Relaxed structures: Fm-3m Al(100) on Pnnm OsP2(101)

9 cells of Al(100) on 2 of OsP2(101), with [01-1] along [11-1]; the film is strained by −1.2% and −1.6% in the plane and +1.7% along its normal. The learned potential PET-MAD placed the film on the substrate, for up to three pairs of terminations. DFT then relaxed up to 6 Å on each side of the interface, with the rest of the substrate held and the rest of the film rigid, and the same atoms of each slab alone.

The interface (Al54Os36P72), relaxed in r2SCAN+rVV10:
162
Lattice="5.8719 5.8946 0 -5.8719 5.8946 0 0 0 46.08" pbc="T T F"
P -0.726 3.721 6.532
P -3.664 5.129 6.527
P 2.208 5.129 6.527
P -0.726 9.616 6.532
Os -2.878 3.023 6.936
Os 2.994 3.023 6.936
Os 0.06 5.828 6.938
Os 0.06 11.723 6.938
P 0.787 2.197 7.042
P -2.147 6.655 7.043
P 3.725 6.655 7.043
P 0.787 8.091 7.042
P -2.217 3.693 8.964
P 3.655 3.693 8.964
P 0.72 5.153 8.964
P 0.72 11.048 8.964
Os 1.428 2.942 9.381
Os -1.505 5.903 9.383
Os 4.367 5.903 9.383
Os 1.428 8.837 9.381
P -0.774 2.198 9.775
P -3.706 6.647 9.774
P 2.166 6.647 9.774
P -0.774 8.093 9.775
P -3.682 3.696 11.473
P 2.19 3.696 11.473
P -0.746 5.146 11.473
P 5.126 5.146 11.473
Os -0.029 2.947 11.886
Os -2.964 5.895 11.886
Os 2.908 5.895 11.886
Os -0.029 8.842 11.886
P 0.689 0.748 12.3
P 0.689 6.643 12.3
P -2.247 8.094 12.3
P 3.625 8.094 12.3
P 0.727 3.696 14.013
P -2.209 5.146 14.013
P 3.663 5.146 14.013
P 0.727 9.59 14.013
Os -1.492 2.947 14.426
Os -4.428 5.895 14.426
Os 1.444 5.895 14.426
Os -1.492 8.842 14.426
P 2.162 2.199 14.839
P -0.774 6.643 14.839
P 5.098 6.643 14.839
P 2.162 8.094 14.839
P -0.736 3.696 16.553
P -3.672 5.146 16.553
P 2.2 5.146 16.553
P -0.736 9.59 16.553
Os 2.917 2.947 16.966
Os -0.019 5.895 16.966
Os 5.853 5.895 16.966
Os 2.917 8.842 16.966
P 0.698 2.199 17.379
P -2.238 6.643 17.379
P 3.634 6.643 17.379
P 0.698 8.094 17.379
P -2.2 3.696 19.093
P 3.672 3.696 19.093
P 0.736 5.146 19.093
P 0.736 11.041 19.093
Os 1.454 2.947 19.506
Os -1.482 5.895 19.506
Os 4.39 5.895 19.506
Os 1.454 8.842 19.506
P -0.765 2.199 19.919
P -3.701 6.643 19.919
P 2.171 6.643 19.919
P -0.765 8.094 19.919
P -3.663 3.696 21.633
P 2.209 3.696 21.633
P -0.727 5.146 21.633
P -0.727 11.041 21.633
Os -0.01 2.947 22.046
Os -2.946 5.895 22.046
Os 2.926 5.895 22.046
Os -0.01 8.842 22.046
P 0.708 0.748 22.459
P 0.708 6.643 22.459
P -2.228 8.094 22.459
P 3.644 8.094 22.459
P 0.748 3.693 24.168
P -2.194 5.138 24.167
P 3.686 5.141 24.166
P 0.756 9.59 24.168
Os -1.477 2.944 24.578
Os -4.403 5.89 24.603
Os 1.472 5.888 24.58
Os -1.474 8.838 24.589
P -0.751 6.628 24.993
P 5.126 6.636 25
P -3.679 8.092 25.014
P 2.195 8.093 25.01
P -0.751 3.731 26.684
P 2.197 5.141 26.702
P -0.703 9.567 26.697
P -3.688 5.114 26.783
Os -2.885 2.941 27.135
Os 0.017 5.877 27.084
Os -0.007 11.764 27.125
Os 2.936 2.971 27.155
P 0.673 2.232 27.508
P -2.216 6.61 27.541
P 3.635 6.591 27.55
P 0.738 8.093 27.51
Al 1.123 4.222 28.982
Al -1.296 10.273 29.046
Al -1.142 2.442 29.288
Al -3.11 4.217 29.433
Al -0.935 6.032 29.497
Al -5.073 6.15 29.525
Al -2.925 8.021 29.532
Al 2.748 6.323 29.744
Al 0.747 8.257 29.806
Al 0.853 2.334 31.327
Al -1.094 4.222 31.397
Al 2.799 4.234 31.36
Al -3.057 6.15 31.447
Al 4.786 6.252 31.416
Al 0.798 6.173 31.52
Al -1.185 8.173 31.496
Al 2.828 8.254 31.503
Al 0.797 10.188 31.481
Al -1.098 2.291 33.381
Al 0.839 4.23 33.386
Al -3.069 4.254 33.406
Al -5.029 6.235 33.397
Al -1.129 6.199 33.418
Al 2.796 6.204 33.373
Al -3.1 8.181 33.399
Al 0.831 8.184 33.382
Al -1.136 10.153 33.376
Al 0.836 2.285 35.388
Al -1.122 4.25 35.388
Al 2.793 4.25 35.388
Al -3.079 6.214 35.388
Al 0.836 6.214 35.388
Al 4.75 6.214 35.388
Al -1.122 8.179 35.388
Al 2.793 8.179 35.388
Al 0.836 10.144 35.388
Al -1.122 2.284 37.425
Al -3.079 4.249 37.425
Al 0.835 4.249 37.425
Al -5.036 6.214 37.425
Al -1.122 6.214 37.425
Al 2.793 6.214 37.425
Al -3.079 8.179 37.425
Al 0.835 8.179 37.425
Al -1.122 10.143 37.425
Al 0.837 2.283 39.475
Al -1.12 4.248 39.475
Al 2.794 4.248 39.475
Al -3.078 6.213 39.475
Al 0.837 6.213 39.475
Al 4.752 6.213 39.475
Al -1.12 8.177 39.475
Al 2.794 8.177 39.475
Al 0.837 10.142 39.475

The strained slab of Fm-3m Al(100) alone (Al54), relaxed in r2SCAN+rVV10:
54
Lattice="5.8719 5.8946 0 -5.8719 5.8946 0 0 0 24" pbc="T T F"
Al -1.108 2.254 7.101
Al -3.065 4.219 7.101
Al 0.849 4.219 7.101
Al -5.023 6.184 7.101
Al -1.108 6.184 7.101
Al 2.807 6.184 7.101
Al -3.065 8.148 7.101
Al 0.849 8.148 7.101
Al -1.108 10.113 7.101
Al 0.849 2.254 9.081
Al -1.108 4.219 9.081
Al 2.806 4.219 9.081
Al -3.066 6.184 9.081
Al 0.849 6.184 9.081
Al 4.764 6.184 9.081
Al -1.108 8.149 9.081
Al 2.806 8.149 9.081
Al 0.849 10.113 9.081
Al -1.108 2.254 11.002
Al -3.066 4.219 11.002
Al 0.849 4.219 11.002
Al -5.023 6.184 11.002
Al -1.108 6.184 11.002
Al 2.806 6.184 11.002
Al -3.066 8.149 11.002
Al 0.849 8.149 11.002
Al -1.108 10.113 11.002
Al 0.849 2.254 13.018
Al -1.109 4.219 13.018
Al 2.806 4.219 13.018
Al -3.066 6.184 13.018
Al 0.849 6.184 13.018
Al 4.763 6.184 13.018
Al -1.109 8.149 13.018
Al 2.806 8.149 13.018
Al 0.849 10.114 13.018
Al -1.109 2.253 15.055
Al -3.066 4.218 15.055
Al 0.848 4.218 15.055
Al -5.024 6.183 15.055
Al -1.109 6.183 15.055
Al 2.806 6.183 15.055
Al -3.066 8.148 15.055
Al 0.848 8.148 15.055
Al -1.109 10.113 15.055
Al 0.85 2.252 17.105
Al -1.108 4.217 17.105
Al 2.807 4.217 17.105
Al -3.065 6.182 17.105
Al 0.85 6.182 17.105
Al 4.764 6.182 17.105
Al -1.108 8.147 17.105
Al 2.807 8.147 17.105
Al 0.85 10.112 17.105
